Relaxed structures from a DFT study of N on O's site in amorphous In-Ga-Zn oxide (In:Ga:Zn = 2:3:1)

They can include metastable forms and reference structures, such as a clean host or a free molecule. Learned potentials proposed many of the starting structures, and made any amorphous part.

A periodic cell (Ga36In24NO101Zn12, charge +1), relaxed in r2SCAN:
174
Lattice="12.9499 0 0 0 12.9499 0 0 0 12.9499" pbc="T T T"
In 11.618 3.17 0.101
O 0.027 6.941 0.111
O 7.915 6.398 0.246
Ga 0.36 12.803 0.305
Zn 9.874 10.5 0.386
O 0.259 1.795 0.523
O 5.037 0.757 0.615
O 6.271 8.785 0.632
Zn 9.577 5.622 0.848
O 6.81 11.357 0.854
O 1.489 11.467 1.137
In 6.532 5.153 1.279
O 3.068 5.403 1.395
In 11.953 8.36 1.388
O 10.186 2.076 1.515
O 9.483 12.082 1.504
Ga 8.411 2.513 1.601
O 12.584 4.268 1.649
In 3.12 12.941 1.612
O 2.594 2.206 1.723
O 5.452 3.355 1.705
In 1.057 5.8 1.726
O 1.774 8.044 1.824
O 12.163 12.533 1.803
Ga 7.729 12.505 1.896
O 10.436 6.897 2.011
In 3.919 7.742 2.117
Ga 6.562 9.864 2.132
O 8.294 4.279 2.212
O 10.101 9.578 2.161
Ga 10.913 0.738 2.531
O 7.448 1.218 2.503
In 0.685 2.632 2.532
Zn 5.512 1.357 2.612
O 5.599 6.481 2.569
In 3.684 3.885 2.781
O 4.872 9.573 2.847
O 4.724 12.433 2.832
In 0.436 11.273 2.974
O 7.676 8.483 3.057
Ga 9.487 8.163 3.189
O 12.736 9.27 3.165
Ga 9.549 11.073 3.23
O 7.597 11.227 3.341
O 0.226 6.55 3.46
O 12.139 1.788 3.587
Zn 11.42 5.935 3.574
O 2.093 12.898 3.597
O 1.694 4.105 3.656
Ga 1.295 8.056 3.737
Ga 4.113 10.993 3.797
Ga 6.688 7.144 3.884
O 10.185 12.691 3.94
O 4.458 2.149 4.074
Ga 8.519 4.26 4.1
O 3.085 7.652 4.079
N 2.246 11.425 4.127
O 9.297 2.462 4.373
O 8.095 6.099 4.47
O 4.469 4.779 4.605
O 10.267 4.863 4.649
O 10.609 7.534 4.587
O 9.884 10.017 4.702
Zn 2.981 1.249 4.879
In 11.232 2.985 5.029
O 7.11 3.474 5.092
O 12.469 11.44 5.122
In 11.819 9.255 5.205
Zn 6.873 11.73 5.168
Ga 5.297 3.298 5.288
O 5.778 7.671 5.369
O 5.002 11.134 5.39
Ga 1.409 4.385 5.484
O 0.853 8.688 5.537
In 3.982 6.523 5.607
Ga 11.026 12.585 5.585
Ga 8.123 1.976 5.715
O 6.978 0.577 5.85
Ga 9.473 6.559 5.753
O 12.575 4.285 6.049
O 2.347 2.948 6.094
O 1.963 6.017 6.142
In 1.366 11.527 6.239
O 11.356 1.301 6.258
O 2.374 0.346 6.404
O 8.641 8.164 6.386
Ga 9.34 9.988 6.492
O 7.511 10.402 6.543
Ga 6.815 8.484 6.668
Ga 1.112 7.476 6.904
O 10.03 11.766 6.907
O 5.232 2.757 7.046
Ga 4.332 10.787 7.044
O 11.09 9.408 7.237
O 2.64 10.303 7.349
O 8.879 2.487 7.355
Zn 5.858 0.864 7.453
Ga 1.947 1.81 7.458
O 9.813 5.981 7.452
O 12.34 7.021 7.463
O 4.425 5.96 7.623
Ga 12.181 5.156 7.697
O 5.393 9.34 7.663
O 5.163 12.09 8.12
In 10.909 1.948 8.172
Ga 4.951 4.213 8.19
O 6.949 7.329 8.209
O 0.44 11.791 8.162
Zn 6.677 10.817 8.284
O 0.326 1.87 8.408
O 2.117 7.801 8.404
In 11.44 11.218 8.43
Ga 8.709 6.964 8.58
O 0.778 4.928 8.709
Ga 7.779 2.748 8.843
O 11.269 3.914 8.752
Ga 11.534 8.067 8.848
O 2.946 1.159 8.904
O 7.1 1.027 9.017
O 3.38 3.888 9.085
O 6.539 4.114 9.137
In 2.565 5.852 9.138
In 5.05 7.752 9.052
O 9.678 8.467 9.241
O 11.114 0.246 9.266
In 2.056 9.758 9.379
O 12.613 9.465 9.549
O 8.027 10.992 9.558
In 1.043 0.234 9.704
Zn 0.303 3.384 9.782
Zn 4.275 12.758 9.861
O 9.055 2.985 10.136
O 8.616 5.965 10.148
O 3.968 9.157 10.128
O 11.618 6.67 10.196
O 2.53 11.729 10.211
Ga 3.252 2.487 10.251
O 4.503 6.103 10.286
Ga 7.462 12.655 10.256
Ga 9.164 9.813 10.393
In 10.313 4.796 10.465
O 10.665 10.935 10.569
In 6.645 5.647 10.678
O 4.794 1.653 10.774
O 1.424 2.131 10.865
O 6.481 7.852 11.031
O 5.876 12.068 10.979
Ga 10.763 12.874 11.029
O 1.835 6.236 11.175
Ga 0.004 6.089 11.338
Ga 12.462 10.218 11.317
O 8.841 0.169 11.359
O 12.394 4.314 11.374
O 1.325 9.643 11.587
O 12.651 12.24 11.551
Ga 9.043 2.047 11.71
O 10.862 1.629 11.8
In 4.871 9.081 11.975
O 3.277 3.427 12.13
O 8.84 9.339 12.13
Zn 2.421 11.237 12.132
In 3.624 5.565 12.218
O 5.708 4.762 12.324
O 9.915 4.283 12.52
Ga 7.585 8.055 12.529
O 2.27 0.343 12.64
In 5.383 2.583 12.555
Ga 1.991 2.188 12.713
Zn 1.763 8.145 12.724
O 7.641 2.423 12.845
Ga 5.479 12.106 12.758
O 3.697 7.633 12.924
O 11.658 9.788 12.894
O 4.147 10.847 12.884

A periodic cell (Ga36In24NO101Zn12, charge +1), relaxed in HSE06:
174
Lattice="12.9499 0 0 0 12.9499 0 0 0 12.9499" pbc="T T T"
In 11.623 3.162 0.085
O 0.027 6.953 0.114
O 7.904 6.405 0.274
Ga 0.356 12.797 0.312
Zn 9.868 10.479 0.384
O 0.259 1.784 0.513
O 5.024 0.757 0.61
O 6.276 8.801 0.62
Zn 9.568 5.631 0.848
O 6.792 11.365 0.872
O 1.493 11.477 1.152
In 6.525 5.151 1.284
O 3.051 5.384 1.393
In 11.942 8.366 1.384
O 10.189 2.067 1.512
O 9.478 12.064 1.501
In 3.103 0.006 1.621
Ga 8.417 2.509 1.596
O 12.629 4.259 1.593
O 2.585 2.199 1.719
O 5.436 3.366 1.696
In 1.055 5.81 1.704
O 1.785 8.029 1.833
O 12.18 12.532 1.826
Ga 7.735 12.498 1.901
O 10.443 6.911 2.011
In 3.915 7.742 2.132
Ga 6.55 9.866 2.129
O 8.281 4.268 2.214
O 10.108 9.577 2.165
Ga 10.935 0.749 2.539
O 7.445 1.214 2.481
In 0.685 2.646 2.51
Zn 5.509 1.352 2.603
O 5.604 6.493 2.56
In 3.676 3.88 2.78
O 4.859 9.578 2.842
O 4.704 12.431 2.817
In 0.448 11.252 2.976
O 7.674 8.489 3.056
Ga 9.484 8.169 3.187
O 12.743 9.258 3.158
Ga 9.556 11.079 3.224
O 7.605 11.229 3.345
O 0.237 6.521 3.45
O 12.144 1.824 3.574
Zn 11.413 5.968 3.593
O 2.109 12.903 3.613
O 1.703 4.068 3.667
Ga 1.291 8.026 3.742
Ga 4.1 11.001 3.794
Ga 6.691 7.148 3.881
O 10.206 12.692 3.933
O 4.466 2.157 4.071
Ga 8.528 4.261 4.098
O 3.084 7.643 4.086
N 2.237 11.468 4.126
O 9.299 2.469 4.389
O 8.1 6.102 4.455
O 4.468 4.78 4.596
O 10.273 4.859 4.639
O 10.594 7.548 4.592
O 9.905 10.037 4.698
Zn 2.975 1.273 4.887
In 11.232 2.99 5.024
O 7.12 3.485 5.096
O 12.48 11.433 5.133
In 11.819 9.263 5.208
Zn 6.866 11.738 5.173
Ga 5.309 3.306 5.277
O 5.78 7.656 5.369
O 4.988 11.136 5.386
Ga 1.414 4.376 5.483
O 0.827 8.645 5.532
In 3.983 6.512 5.603
Ga 11.034 12.582 5.582
Ga 8.127 1.992 5.729
Ga 9.445 6.581 5.755
O 6.987 0.59 5.852
O 2.347 2.948 6.109
O 12.583 4.27 6.053
O 1.965 6.009 6.138
O 11.352 1.306 6.245
In 1.369 11.547 6.244
O 8.619 8.191 6.342
O 2.37 0.354 6.411
Ga 9.339 9.993 6.479
O 7.511 10.414 6.548
Ga 6.806 8.497 6.66
Ga 1.099 7.452 6.91
O 10.047 11.76 6.902
O 5.238 2.778 7.037
Ga 4.328 10.789 7.043
O 11.085 9.406 7.235
O 8.883 2.481 7.37
O 9.755 5.995 7.445
O 2.632 10.318 7.353
Zn 5.871 0.872 7.453
Ga 1.948 1.812 7.465
O 12.335 6.993 7.488
O 4.428 5.971 7.622
Ga 12.219 5.128 7.708
O 5.383 9.342 7.657
O 5.162 12.092 8.113
In 10.923 1.945 8.156
Ga 4.953 4.222 8.186
O 6.953 7.367 8.213
O 0.426 11.809 8.157
Zn 6.673 10.817 8.282
O 0.332 1.863 8.417
O 2.097 7.789 8.41
In 11.443 11.216 8.424
Ga 8.694 6.96 8.605
O 11.262 3.912 8.745
O 0.803 4.91 8.719
O 2.952 1.169 8.908
Ga 7.784 2.757 8.852
Ga 11.533 8.058 8.86
O 7.1 1.039 9.026
In 5.058 7.744 9.046
O 3.396 3.901 9.098
O 6.54 4.125 9.132
O 11.095 0.249 9.249
In 2.57 5.856 9.159
O 9.68 8.458 9.249
In 2.072 9.744 9.382
O 12.613 9.46 9.55
O 8.009 10.987 9.574
In 1.068 0.228 9.689
Zn 0.31 3.371 9.796
Zn 4.286 12.765 9.862
O 3.971 9.127 10.128
O 9.041 3.006 10.154
O 8.602 5.955 10.162
O 11.617 6.66 10.21
O 2.529 11.72 10.195
Ga 3.26 2.496 10.254
O 4.498 6.109 10.291
Ga 7.464 12.66 10.256
Ga 9.168 9.817 10.387
In 10.311 4.795 10.465
O 10.668 10.939 10.55
In 6.632 5.635 10.684
O 4.795 1.671 10.786
O 1.44 2.112 10.863
O 6.471 7.827 11.043
O 5.882 12.098 10.99
Ga 10.769 12.881 11.011
O 1.833 6.222 11.188
O 8.85 0.172 11.344
Ga 0.001 6.08 11.348
Ga 12.464 10.219 11.312
O 12.396 4.308 11.367
O 1.327 9.644 11.584
O 12.643 12.233 11.561
Ga 9.041 2.04 11.705
O 10.857 1.629 11.795
In 4.864 9.051 11.976
O 3.269 3.425 12.134
O 8.835 9.329 12.116
Zn 2.424 11.241 12.126
In 3.621 5.555 12.226
O 5.705 4.762 12.329
O 9.946 4.303 12.522
Ga 7.58 8.05 12.528
O 2.267 0.331 12.649
In 5.378 2.582 12.563
Ga 1.993 2.174 12.708
Zn 1.767 8.145 12.729
O 7.649 2.426 12.843
O 4.157 10.828 12.845
Ga 5.47 12.102 12.763
O 3.7 7.618 12.94
O 11.654 9.771 12.88

A periodic cell (Ga36In24NO101Zn12, net moment 1 μB), relaxed in r2SCAN:
174
Lattice="12.9499 0 0 0 12.9499 0 0 0 12.9499" pbc="T T T"
In 11.604 3.156 0.168
O 7.921 6.382 0.203
O 0.168 6.902 0.152
Ga 0.333 12.835 0.329
Zn 9.955 10.422 0.425
O 0.262 1.816 0.53
O 6.298 8.787 0.619
O 5.003 0.759 0.683
Zn 9.571 5.596 0.821
O 6.75 11.378 0.919
In 6.528 5.168 1.247
O 1.499 11.549 1.157
O 3.083 5.502 1.398
O 10.088 2.019 1.47
O 2.628 2.466 1.548
In 12.123 8.338 1.512
O 9.483 12.022 1.508
In 3.018 0.161 1.643
Ga 8.332 2.506 1.603
O 5.47 3.379 1.689
O 12.495 4.228 1.779
In 1.059 5.651 1.773
O 1.873 8.332 1.823
O 12.121 12.54 1.802
O 10.431 6.872 1.948
Ga 7.758 12.486 1.918
In 3.923 7.746 2.09
Ga 6.59 9.845 2.135
O 8.271 4.278 2.207
O 10.146 9.555 2.209
Ga 10.867 0.736 2.529
O 7.407 1.19 2.521
In 0.748 2.473 2.609
O 5.606 6.481 2.562
Zn 5.479 1.305 2.654
In 3.695 3.94 2.752
O 4.923 9.543 2.862
O 7.7 8.458 3.04
O 4.457 12.482 2.985
Ga 9.504 8.089 3.116
In 0.568 11.537 3.097
O 0.102 6.842 3.154
O 12.789 9.481 3.2
O 1.648 0.586 3.278
Ga 9.571 11.043 3.255
O 7.611 11.205 3.363
O 12.001 1.86 3.547
Zn 11.434 5.88 3.46
O 1.636 4.19 3.618
Ga 1.344 8.252 3.678
Ga 4.091 10.888 3.842
Ga 6.688 7.145 3.88
O 4.395 2.164 4.033
O 3.064 7.605 4.048
O 10.156 12.687 3.956
Ga 8.48 4.263 4.096
N 2.252 10.876 4.312
O 9.246 2.488 4.392
O 8.088 6.1 4.483
O 10.63 7.541 4.536
O 4.445 4.776 4.6
O 10.26 4.886 4.593
Zn 2.838 1.203 4.715
O 9.904 10.055 4.764
In 11.19 3.009 5.027
O 7.057 3.475 5.088
In 11.836 9.303 5.162
O 12.487 11.512 5.192
Zn 6.906 11.704 5.195
Ga 5.24 3.268 5.273
O 5.79 7.675 5.369
O 5.049 11.093 5.403
Ga 1.383 4.375 5.481
O 0.836 8.651 5.537
In 3.97 6.528 5.587
Ga 11.003 12.598 5.607
Ga 8.082 1.991 5.732
Ga 9.536 6.548 5.711
O 6.971 0.563 5.865
O 2.276 2.889 6.015
O 12.534 4.328 6.022
O 1.955 5.997 6.144
O 2.381 0.278 6.299
O 11.309 1.328 6.259
In 1.392 11.428 6.298
O 8.696 8.119 6.45
Ga 9.385 9.98 6.543
O 7.552 10.367 6.569
Ga 6.853 8.45 6.676
Ga 1.106 7.46 6.907
O 5.213 2.736 7.035
O 10.037 11.783 6.962
Ga 4.369 10.761 7.055
O 11.135 9.424 7.243
Ga 1.943 1.73 7.386
O 8.858 2.485 7.368
O 9.893 5.935 7.412
O 2.697 10.278 7.438
Zn 5.844 0.848 7.469
O 12.345 7.031 7.498
O 4.438 5.954 7.584
Ga 12.116 5.167 7.684
O 5.439 9.316 7.669
O 5.186 12.065 8.146
In 10.896 1.924 8.185
Ga 4.966 4.215 8.163
O 6.97 7.273 8.203
O 0.483 11.747 8.215
Zn 6.708 10.801 8.297
O 0.337 1.827 8.365
O 2.13 7.785 8.397
Ga 8.756 6.946 8.525
In 11.47 11.212 8.454
O 0.752 4.904 8.649
O 11.281 3.882 8.777
O 2.958 1.139 8.85
Ga 7.777 2.725 8.869
Ga 11.568 8.058 8.896
O 7.094 1.005 9.04
O 3.378 3.873 9.015
In 5.049 7.73 9.026
O 6.537 4.093 9.131
In 2.547 5.819 9.087
O 9.704 8.452 9.242
O 11.149 0.236 9.294
In 2.075 9.751 9.431
O 12.634 9.451 9.589
O 8.031 10.979 9.598
In 1.063 0.237 9.711
Zn 0.288 3.384 9.744
Zn 4.283 12.736 9.89
O 8.649 5.935 10.095
O 3.999 9.152 10.112
Ga 3.255 2.486 10.196
O 9.058 2.963 10.151
O 4.531 6.08 10.233
O 11.643 6.656 10.241
O 2.547 11.745 10.256
Ga 7.467 12.646 10.296
Ga 9.188 9.798 10.406
In 10.338 4.774 10.489
In 6.671 5.65 10.648
O 10.683 10.919 10.597
O 4.762 1.625 10.786
O 1.416 2.15 10.815
O 6.504 7.851 11.013
O 5.886 12.073 11.034
O 1.856 6.183 11.1
Ga 10.777 12.87 11.057
O 8.859 0.169 11.379
O 12.405 4.304 11.421
Ga 0.043 6.075 11.377
Ga 12.478 10.2 11.361
O 1.354 9.663 11.603
O 12.642 12.225 11.588
Ga 9.056 2.053 11.748
O 10.88 1.635 11.806
O 3.281 3.479 12.017
In 4.897 9.093 11.955
O 8.864 9.328 12.143
In 3.63 5.595 12.169
Zn 2.411 11.285 12.197
O 5.713 4.772 12.294
O 9.89 4.231 12.52
Ga 7.601 8.05 12.512
O 2.271 0.415 12.621
In 5.337 2.588 12.565
Ga 1.971 2.264 12.66
O 7.598 2.402 12.834
Zn 1.792 8.21 12.793
Ga 5.432 12.113 12.803
O 3.716 7.638 12.883
O 11.7 9.664 12.917
O 4.146 10.819 12.88

A periodic cell (Ga36In24NO101Zn12, net moment 1 μB), relaxed in HSE06:
174
Lattice="12.9499 0 0 0 12.9499 0 0 0 12.9499" pbc="T T T"
In 11.625 3.138 0.135
O 7.915 6.388 0.244
O 0.158 6.899 0.154
Ga 0.321 12.812 0.336
Zn 9.953 10.393 0.422
O 0.271 1.778 0.506
O 6.308 8.803 0.603
O 5 0.758 0.679
Zn 9.573 5.604 0.827
O 6.731 11.385 0.936
O 1.493 11.549 1.169
In 6.524 5.166 1.26
O 3.071 5.487 1.401
O 10.094 2.011 1.46
O 2.634 2.443 1.541
In 12.12 8.336 1.513
O 9.473 11.999 1.497
In 3.003 0.164 1.649
Ga 8.343 2.503 1.598
O 5.457 3.39 1.682
O 12.582 4.176 1.69
In 1.054 5.651 1.759
O 1.866 8.299 1.83
O 12.125 12.538 1.825
Ga 7.762 12.479 1.918
O 10.441 6.883 1.964
In 3.91 7.735 2.105
Ga 6.577 9.846 2.128
O 8.262 4.267 2.211
O 10.154 9.555 2.215
Ga 10.889 0.758 2.538
O 7.405 1.187 2.496
Zn 5.475 1.296 2.646
In 0.753 2.47 2.579
O 5.609 6.495 2.554
In 3.685 3.927 2.745
O 4.91 9.542 2.853
O 7.695 8.469 3.036
O 4.441 12.473 2.968
Ga 9.496 8.1 3.113
In 0.574 11.53 3.102
O 0.108 6.814 3.16
O 12.797 9.466 3.201
Ga 9.579 11.057 3.241
O 1.639 0.594 3.275
O 7.618 11.212 3.365
O 12.005 1.903 3.534
Zn 11.416 5.954 3.543
O 1.644 4.165 3.612
Ga 1.332 8.222 3.685
Ga 4.088 10.89 3.839
Ga 6.684 7.157 3.877
O 10.171 12.699 3.945
O 4.399 2.165 4.03
Ga 8.488 4.271 4.097
O 3.06 7.605 4.059
N 2.248 10.89 4.328
O 9.248 2.502 4.405
O 8.085 6.108 4.464
O 4.435 4.774 4.591
O 10.258 4.89 4.612
O 10.6 7.565 4.555
Zn 2.817 1.226 4.715
O 9.936 10.097 4.758
In 11.189 3.018 5.023
O 7.063 3.489 5.088
In 11.838 9.319 5.166
O 12.499 11.514 5.197
Zn 6.898 11.722 5.195
Ga 5.247 3.275 5.26
O 5.783 7.668 5.369
O 5.037 11.097 5.401
Ga 1.4 4.367 5.464
O 0.808 8.613 5.536
In 3.97 6.517 5.584
Ga 11.008 12.598 5.599
Ga 8.085 2.012 5.742
Ga 9.478 6.586 5.729
O 6.976 0.585 5.865
O 2.283 2.89 6.024
O 12.555 4.312 6.016
O 1.956 5.99 6.137
O 11.307 1.336 6.246
O 2.361 0.287 6.298
In 1.39 11.444 6.311
O 8.654 8.179 6.37
Ga 9.377 9.995 6.52
O 7.548 10.404 6.576
Ga 6.837 8.479 6.665
Ga 1.091 7.437 6.911
O 5.221 2.761 7.024
O 10.056 11.781 6.957
Ga 4.364 10.769 7.057
O 11.122 9.419 7.24
Ga 1.944 1.735 7.388
O 8.862 2.481 7.381
O 9.793 5.971 7.417
O 2.69 10.293 7.449
Zn 5.857 0.863 7.469
O 12.334 6.989 7.518
O 4.444 5.968 7.585
Ga 12.193 5.124 7.692
O 5.43 9.327 7.67
O 5.182 12.077 8.137
In 10.912 1.922 8.169
Ga 4.974 4.228 8.158
O 6.975 7.321 8.202
O 0.465 11.759 8.213
Zn 6.705 10.816 8.297
O 0.344 1.821 8.373
O 2.102 7.773 8.404
In 11.467 11.205 8.45
Ga 8.726 6.938 8.581
O 0.799 4.875 8.662
O 2.967 1.152 8.845
O 11.276 3.888 8.754
Ga 7.786 2.736 8.877
Ga 11.557 8.041 8.902
O 7.096 1.02 9.049
O 3.404 3.89 9.034
In 5.071 7.728 9.029
O 6.544 4.107 9.125
In 2.564 5.829 9.113
O 11.125 0.238 9.275
O 9.697 8.443 9.252
In 2.093 9.732 9.437
O 12.623 9.438 9.589
O 8.012 10.977 9.617
In 1.096 0.229 9.692
Zn 0.303 3.363 9.761
Zn 4.293 12.744 9.892
O 8.63 5.927 10.138
O 4.004 9.12 10.118
Ga 3.268 2.494 10.197
O 9.052 2.986 10.166
O 4.528 6.09 10.244
O 2.55 11.734 10.237
O 11.64 6.641 10.25
Ga 7.469 12.656 10.299
Ga 9.188 9.803 10.401
In 10.34 4.774 10.482
O 10.681 10.921 10.579
In 6.653 5.628 10.667
O 4.768 1.642 10.797
O 1.443 2.12 10.812
O 6.496 7.822 11.026
O 5.891 12.104 11.043
Ga 10.781 12.873 11.038
O 1.855 6.177 11.117
O 8.866 0.176 11.367
O 12.414 4.291 11.395
Ga 0.04 6.063 11.385
Ga 12.479 10.193 11.355
O 1.356 9.658 11.594
O 12.63 12.208 11.597
Ga 9.059 2.051 11.743
O 10.879 1.632 11.794
O 3.275 3.474 12.024
In 4.89 9.06 11.963
O 8.864 9.31 12.129
In 3.626 5.582 12.182
Zn 2.414 11.283 12.189
O 5.707 4.772 12.309
O 9.938 4.254 12.521
Ga 7.601 8.039 12.512
O 2.291 0.387 12.625
In 5.333 2.586 12.576
Ga 1.985 2.231 12.655
O 7.611 2.416 12.831
Zn 1.791 8.198 12.792
O 4.154 10.802 12.843
Ga 5.424 12.109 12.806
O 3.719 7.62 12.901
O 11.705 9.644 12.909

A periodic cell (Ga36In24NO101Zn12, charge -1), relaxed in r2SCAN:
174
Lattice="12.9499 0 0 0 12.9499 0 0 0 12.9499" pbc="T T T"
O 11.704 9.575 0.004
In 11.685 3.093 0.107
O 7.886 6.317 0.11
O 0.226 6.869 0.139
Ga 0.083 12.744 0.417
O 0.323 1.656 0.482
Zn 9.964 10.34 0.46
O 6.292 8.757 0.607
O 5.137 0.746 0.756
Zn 9.551 5.53 0.755
O 6.705 11.346 0.921
O 1.435 11.665 1.096
In 6.519 5.148 1.264
O 3.091 5.501 1.427
O 10.139 2.025 1.487
O 2.647 2.449 1.53
O 9.45 11.955 1.492
In 3.018 0.191 1.6
Ga 8.374 2.489 1.567
O 12.667 4.104 1.64
In 12.22 8.297 1.595
O 5.474 3.357 1.704
In 1.068 5.676 1.866
O 10.339 6.803 1.917
O 1.838 8.387 1.86
Ga 7.74 12.454 1.893
O 12.015 12.52 1.945
In 3.875 7.696 2.1
Ga 6.567 9.82 2.132
O 8.28 4.259 2.183
O 10.124 9.525 2.251
O 7.468 1.175 2.508
O 5.598 6.474 2.549
In 0.784 2.457 2.615
Ga 10.847 0.815 2.666
Zn 5.547 1.397 2.652
In 3.687 3.922 2.77
O 4.885 9.55 2.819
Ga 9.45 8.026 3.046
O 7.657 8.439 3.037
O 12.913 6.851 3.093
O 4.317 12.576 3.137
O 12.755 9.55 3.228
In 0.593 11.606 3.157
O 1.638 0.594 3.252
Ga 9.569 11.048 3.256
O 7.59 11.189 3.356
Zn 11.367 5.913 3.518
O 12.028 1.907 3.618
O 1.65 4.192 3.636
Ga 1.607 8.804 3.794
Ga 4.011 10.851 3.831
Ga 6.651 7.127 3.89
O 4.42 2.171 4.034
O 10.085 12.718 4.008
Ga 8.469 4.248 4.085
O 3.052 7.595 4.059
N 2.201 10.616 4.209
O 9.249 2.487 4.395
Zn 3.141 0.776 4.541
O 8.052 6.076 4.473
O 10.538 7.557 4.526
O 4.457 4.808 4.598
O 10.239 4.879 4.636
O 9.934 10.158 4.814
O 7.008 3.44 5.002
In 11.178 3.011 5.112
In 11.802 9.273 5.133
O 12.483 11.56 5.221
Zn 6.878 11.682 5.168
Ga 5.179 3.283 5.311
O 5.772 7.675 5.379
O 5.02 11.068 5.375
Ga 1.464 4.349 5.506
In 3.944 6.541 5.607
O 0.775 8.688 5.631
Ga 8.021 1.98 5.681
Ga 9.47 6.557 5.723
Ga 10.971 12.582 5.654
O 6.928 0.543 5.842
O 12.6 4.293 6.007
O 2.533 3.023 6.096
O 2.46 0.208 6.206
O 1.951 6.002 6.185
In 1.443 11.314 6.201
O 11.19 1.329 6.338
O 8.663 8.152 6.403
Ga 9.375 9.986 6.563
O 7.542 10.391 6.567
Ga 6.846 8.444 6.681
Ga 1.057 7.447 6.921
Ga 4.392 10.736 7.047
O 5.314 2.762 7.074
O 10.034 11.78 7.051
Ga 2.128 1.716 7.269
O 8.74 2.496 7.341
O 11.107 9.381 7.255
O 9.784 5.904 7.406
O 2.734 10.224 7.419
Zn 5.833 0.827 7.471
O 12.296 6.957 7.503
O 4.441 5.96 7.607
Ga 12.204 5.091 7.672
O 5.457 9.299 7.687
O 5.199 12.04 8.137
O 0.516 1.807 8.218
Ga 4.981 4.229 8.199
O 6.969 7.248 8.198
O 0.538 11.624 8.159
In 10.652 1.885 8.257
Zn 6.721 10.8 8.294
O 2.061 7.773 8.427
In 11.518 11.157 8.453
Ga 8.722 6.879 8.571
O 11.31 3.82 8.719
O 0.79 4.869 8.664
O 3.111 1.119 8.779
Ga 7.704 2.704 8.875
Ga 11.543 8.004 8.901
O 7.108 0.954 9.03
O 3.402 3.87 9.039
In 2.572 5.817 9.075
In 5.087 7.725 9.071
O 6.534 4.09 9.204
O 11.319 0.247 9.313
O 9.68 8.384 9.265
In 2.061 9.74 9.412
In 1.122 0.227 9.513
O 12.608 9.39 9.614
O 7.997 10.937 9.637
Zn 0.351 3.28 9.653
Zn 4.297 12.727 9.888
O 9.147 2.831 10.036
O 8.652 5.848 10.122
O 3.989 9.138 10.12
Ga 3.306 2.45 10.176
O 2.533 11.741 10.195
O 4.554 6.069 10.262
O 11.652 6.604 10.258
Ga 7.453 12.617 10.316
In 10.397 4.737 10.443
Ga 9.18 9.757 10.402
O 10.666 10.88 10.548
O 4.865 1.662 10.748
In 6.677 5.635 10.735
O 1.457 2.046 10.756
O 6.506 7.854 10.996
O 5.863 12.065 11.045
Ga 10.794 12.816 11.039
O 1.875 6.135 11.075
O 8.881 0.153 11.341
O 12.442 4.235 11.356
Ga 0.075 6.019 11.388
Ga 12.463 10.132 11.392
O 1.358 9.683 11.605
Ga 9.096 2.043 11.72
O 12.538 12.123 11.687
O 10.899 1.577 11.816
O 3.27 3.436 11.998
In 4.861 9.084 11.977
O 8.875 9.286 12.144
In 3.598 5.56 12.182
Zn 2.371 11.376 12.158
O 5.673 4.742 12.335
O 2.687 0.426 12.513
O 9.925 4.155 12.464
Ga 7.594 8.032 12.504
Ga 2.013 2.147 12.613
In 5.322 2.558 12.575
O 7.639 2.405 12.798
Zn 1.779 8.243 12.82
Ga 5.387 12.103 12.81
O 3.688 7.619 12.892
O 4.097 10.812 12.879
